Relaxed crystal structures

Rh6Al7 (R-3m), relaxed in r2SCAN:
{"group": "R-3m", "cell": {"a": 4.189, "c": 35.854}, "sites": [["Al", "3a", 0, 0, 0], ["Rh", "6c", 0, 0, 0.0713], ["Al", "6c", 0, 0, 0.1455], ["Rh", "6c", 0, 0, 0.2156], ["Al", "6c", 0, 0, 0.2858], ["Rh", "6c", 0, 0, 0.3574], ["Al", "6c", 0, 0, 0.4324]]}

Rh6Al7 (R-3m), relaxed in PBE:
{"group": "R-3m", "cell": {"a": 4.22, "c": 36.164}, "sites": [["Al", "3a", 0, 0, 0], ["Rh", "6c", 0, 0, 0.0712], ["Al", "6c", 0, 0, 0.1458], ["Rh", "6c", 0, 0, 0.2156], ["Al", "6c", 0, 0, 0.2858], ["Rh", "6c", 0, 0, 0.3573], ["Al", "6c", 0, 0, 0.4325]]}

Zr3Al4C6 (R-3m), relaxed in r2SCAN:
{"group": "R-3m", "cell": {"a": 3.34, "c": 49.186}, "sites": [["Zr", "3a", 0, 0, 0], ["Zr", "6c", 0, 0, 0.3885], ["Al", "6c", 0, 0, 0.2314], ["Al", "6c", 0, 0, 0.148], ["C", "6c", 0, 0, 0.3055], ["C", "6c", 0, 0, 0.0837], ["C", "6c", 0, 0, 0.192]]}

Rh4Pt2Al7 (R-3m), relaxed in r2SCAN:
{"group": "R-3m", "cell": {"a": 4.212, "c": 36.117}, "sites": [["Al", "3a", 0, 0, 0], ["Rh", "6c", 0, 0, 0.0711], ["Al", "6c", 0, 0, 0.145], ["Pt", "6c", 0, 0, 0.2146], ["Al", "6c", 0, 0, 0.2865], ["Rh", "6c", 0, 0, 0.3574], ["Al", "6c", 0, 0, 0.43]]}

Rh7Al6 (R-3m), relaxed in r2SCAN:
{"group": "R-3m", "cell": {"a": 4.193, "c": 34.22}, "sites": [["Rh", "3a", 0, 0, 0], ["Al", "6c", 0, 0, 0.0756], ["Rh", "6c", 0, 0, 0.1478], ["Rh", "6c", 0, 0, 0.234], ["Al", "6c", 0, 0, 0.3077], ["Rh", "6c", 0, 0, 0.3828], ["Al", "6c", 0, 0, 0.4604]]}

Rh5Pt2Al6 (R-3m), relaxed in r2SCAN:
{"group": "R-3m", "cell": {"a": 4.199, "c": 34.845}, "sites": [["Rh", "3a", 0, 0, 0], ["Al", "6c", 0, 0, 0.0739], ["Pt", "6c", 0, 0, 0.1454], ["Rh", "6c", 0, 0, 0.236], ["Al", "6c", 0, 0, 0.3083], ["Rh", "6c", 0, 0, 0.3822], ["Al", "6c", 0, 0, 0.4586]]}

Rh6Be2Al5 (R-3m), relaxed in r2SCAN:
{"group": "R-3m", "cell": {"a": 4.121, "c": 33.698}, "sites": [["Al", "3a", 0, 0, 0], ["Rh", "6c", 0, 0, 0.0769], ["Be", "6c", 0, 0, 0.152], ["Al", "6c", 0, 0, 0.2286], ["Rh", "6c", 0, 0, 0.3079], ["Al", "6c", 0, 0, 0.3856], ["Rh", "6c", 0, 0, 0.4608]]}

Ti2Rh7Al4 (R-3m), relaxed in r2SCAN:
{"group": "R-3m", "cell": {"a": 4.236, "c": 34.485}, "sites": [["Rh", "3a", 0, 0, 0], ["Al", "6c", 0, 0, 0.0748], ["Rh", "6c", 0, 0, 0.1473], ["Rh", "6c", 0, 0, 0.2346], ["Al", "6c", 0, 0, 0.3081], ["Rh", "6c", 0, 0, 0.3827], ["Ti", "6c", 0, 0, 0.46]]}

NiCu4Al8 (R-3m), relaxed in r2SCAN:
{"group": "R-3m", "cell": {"a": 4.074, "c": 39.722}, "sites": [["Ni", "3a", 0, 0, 0], ["Al", "6c", 0, 0, 0.0584], ["Cu", "6c", 0, 0, 0.1233], ["Al", "6c", 0, 0, 0.1852], ["Cu", "6c", 0, 0, 0.2484], ["Al", "6c", 0, 0, 0.3148], ["Al", "6c", 0, 0, 0.4359]]}

Rh2Ir2Pt2Al7 (R-3m), relaxed in r2SCAN:
{"group": "R-3m", "cell": {"a": 4.219, "c": 36.171}, "sites": [["Al", "3a", 0, 0, 0], ["Ir", "6c", 0, 0, 0.0711], ["Al", "6c", 0, 0, 0.1451], ["Pt", "6c", 0, 0, 0.2144], ["Al", "6c", 0, 0, 0.2864], ["Rh", "6c", 0, 0, 0.3573], ["Al", "6c", 0, 0, 0.43]]}
